Relaxed surfaces of SrMo2As2O12 (P21/c)

Miller indices refer to the conventional cell with roughly a = 6.7 Å, b = 7.0 Å, c = 10.7 Å, beta = 91.4°. A slab's termination, or an adsorbate's site, needn't be the most stable one. Unless it was free, the lattice is the bulk crystal's, which may come from another functional.

A (010) slab (8 As, 8 Mo, 48 O and 4 Sr atoms), relaxed in r2SCAN:
68
Lattice="6.5807 0 0 0.3 10.5385 0 0 0 28.2579" pbc="T T F"
O 1.783 4.251 7.771
O 5.115 5.011 7.787
O 5.308 2.094 7.994
O 0.516 6.759 8.113
O 3.258 6.832 8.264
O 5.286 8.579 8.443
Mo 5.176 6.859 8.635
As 5.15 3.564 8.706
O 1.572 1.865 8.909
Sr 6.344 0.092 9.242
As 1.829 6.882 9.183
Mo 1.815 3.524 9.286
O 3.716 3.604 9.662
O 6.433 3.814 9.817
O 1.777 8.409 9.913
O 1.779 5.578 10.233
O 5.296 6.553 10.293
O 1.472 0.315 11.171
O 5.129 1.033 11.241
O 1.696 3.155 11.479
O 6.473 8.94 11.524
O 3.773 9.061 11.742
Mo 1.873 8.813 12.044
As 1.627 1.644 12.188
O 4.938 3.397 12.405
Sr 0.19 5.194 12.354
O 1.815 7.154 12.418
As 5.206 8.923 12.656
Mo 4.931 1.744 12.8
O 3.045 1.456 13.118
O 0.324 1.665 13.274
O 5.182 7.395 13.362
O 1.647 9.504 13.599
O 5.365 10.232 13.687
O 5.215 4.962 14.57
O 1.497 4.234 14.659
O 5.032 2.125 14.896
O 0.474 6.935 14.984
O 3.195 6.726 15.14
Mo 5.082 7.013 15.458
As 5.056 3.653 15.602
O 1.665 1.885 15.84
O 5.088 8.666 15.853
Sr 0.34 10.463 15.903
As 1.777 6.913 16.07
Mo 1.723 3.543 16.214
O 3.623 3.791 16.516
O 6.323 3.671 16.734
O 1.846 8.425 16.779
O 5.279 6.303 17.016
O 1.622 5.585 17.087
O 1.629 0.309 18.025
O 5.146 1.284 17.965
O 1.627 3.14 18.345
O 6.583 9.083 18.441
O 3.866 8.873 18.596
Sr 6.494 5.361 19.016
Mo 1.965 8.793 18.972
As 1.679 1.613 19.075
O 1.722 7.135 19.349
Mo 5.026 1.59 19.623
As 5.3 8.833 19.552
O 5.136 3.31 19.815
O 3.108 1.563 19.994
O 0.366 1.489 20.145
O 5.458 7.364 20.264
O 1.933 9.52 20.487
O 5.265 10.28 20.471

A (102) slab (12 As, 12 Mo, 72 O and 6 Sr atoms), relaxed in r2SCAN:
102
Lattice="6.8756 0 0 0 17.096 0 0 0 28.3402" pbc="T T F"
O 6.673 8.529 7.433
O 3.64 17.077 7.433
O 1.047 0.56 8.558
O 2.391 9.108 8.558
Mo 0.707 8.328 8.83
Mo 2.73 16.876 8.83
O 5.622 1.977 9.109
O 4.692 10.525 9.109
O 0.686 6.546 9.406
O 2.752 15.094 9.406
O 5.542 4.711 9.58
O 4.771 13.259 9.58
As 0.074 1.369 9.801
As 3.364 9.917 9.801
O 3.424 0.716 10.063
O 0.013 9.264 10.063
Sr 3.771 3.218 10.432
Sr 6.542 11.766 10.432
As 6.489 5.669 10.486
As 3.824 14.217 10.486
O 3.293 5.815 10.586
O 0.145 14.363 10.586
O 1.153 2.341 10.653
O 2.285 10.889 10.653
O 6.613 0.007 10.797
O 3.701 8.555 10.797
O 0.691 4.852 11.512
O 5.789 6.848 11.474
O 2.746 13.4 11.512
O 4.525 15.396 11.474
Mo 3.672 6.954 11.798
Mo 6.642 15.502 11.798
O 5.686 2.837 12.007
O 4.628 11.385 12.007
Mo 0.384 3.21 12.611
O 2.165 7.113 12.619
Mo 3.053 11.758 12.611
O 1.272 15.661 12.619
O 2.499 3.479 12.783
O 0.939 12.027 12.783
O 4.354 5.419 13.04
O 5.96 13.967 13.04
O 0.785 1.492 13.428
O 4.607 8.106 13.441
O 2.652 10.04 13.428
O 5.706 16.654 13.441
As 3.284 4.454 13.926
As 0.154 13.002 13.926
O 0.024 4.119 14.001
O 3.414 12.667 14.001
Sr 0 6.733 14.17
Sr 3.438 15.28 14.17
O 3.462 0.798 14.339
O 6.852 9.346 14.339
As 6.722 0.463 14.414
As 3.591 9.011 14.414
O 4.223 3.425 14.913
O 2.268 5.359 14.899
O 6.09 11.973 14.913
O 1.169 13.907 14.899
O 2.522 8.046 15.3
O 0.916 16.594 15.3
O 5.936 1.438 15.557
O 4.377 9.986 15.557
Mo 3.822 1.707 15.729
O 4.71 6.352 15.721
Mo 6.491 10.255 15.729
O 5.603 14.9 15.721
O 2.248 2.08 16.333
O 1.19 10.628 16.333
Mo 3.204 6.511 16.542
Mo 0.234 15.059 16.542
O 4.129 0.065 16.828
O 6.184 8.613 16.828
O 1.087 6.617 16.866
O 2.351 15.165 16.866
O 3.175 4.91 17.543
O 0.263 13.458 17.543
O 4.591 2.576 17.687
O 5.723 11.124 17.687
O 3.583 7.65 17.754
O 6.731 16.198 17.754
Sr 0.333 1.699 17.908
As 0.386 7.796 17.854
Sr 3.105 10.247 17.908
As 3.052 16.344 17.854
O 6.862 4.201 18.277
O 3.451 12.749 18.277
As 3.512 3.548 18.539
As 6.801 12.096 18.539
O 2.104 0.206 18.76
O 1.334 8.754 18.76
O 6.19 6.919 18.934
O 4.123 15.467 18.934
O 2.184 2.94 19.231
O 1.254 11.488 19.231
Mo 6.168 5.137 19.511
Mo 4.145 13.685 19.511
O 4.484 4.357 19.782
O 5.829 12.905 19.782
O 0.202 4.936 20.907
O 3.236 13.484 20.907
